Relaxed surfaces of Hf3B5HHg (P-3m1)

Miller indices refer to the conventional cell with roughly a = 3.1 Å, c = 25.2 Å. A slab's termination, or an adsorbate's site, needn't be the most stable one. Unless it was free, the lattice is the bulk crystal's, which may come from another functional.

A (0001) slab (10 B, 2 H, 6 Hf and 2 Hg atoms), relaxed in r2SCAN with the first 14 atoms held:
20
Lattice="3.145 0 0 -1.5725 2.7237 0 0 0 39.0651" pbc="T T F"
Hf 0 0 11.841
B 1.573 0.908 13.575
B 0 1.816 13.581
Hf 0 0 15.316
B 1.573 0.908 17.052
B 0 1.816 17.055
Hf 0 0 18.791
B 1.573 0.908 20.526
B 0 1.816 20.532
Hf 0 0 22.266
B 1.573 0.908 23.988
B 0 1.816 24.036
Hf 0 0 25.714
H 1.573 0.908 26.607
H 0 1.816 7.348
Hf 0 0 8.428
B 1.573 0.908 10.088
B 0 1.816 10.11
Hg 0 1.816 28.696
Hg 1.573 0.908 31.603

A (0001) slab (10 B, 2 H, 6 Hf and 2 Hg atoms), relaxed in r2SCAN:
20
Lattice="3.145 0 0 -1.5725 2.7237 0 0 0 38.3094" pbc="T T F"
Hg 1.573 0.908 7.353
H 0 1.816 9.554
Hf 0 0 10.512
B 1.573 0.908 12.185
B 0 1.816 12.217
Hf 0 0 13.942
B 1.573 0.908 15.679
B 0 1.816 15.68
Hf 0 0 17.418
B 1.573 0.908 19.155
B 0 1.816 19.154
Hf 0 0 20.891
B 1.573 0.908 22.629
B 0 1.816 22.63
Hf 0 0 24.367
B 1.573 0.908 26.092
B 0 1.816 26.124
Hf 0 0 27.797
H 1.573 0.908 28.755
Hg 0 1.816 30.957
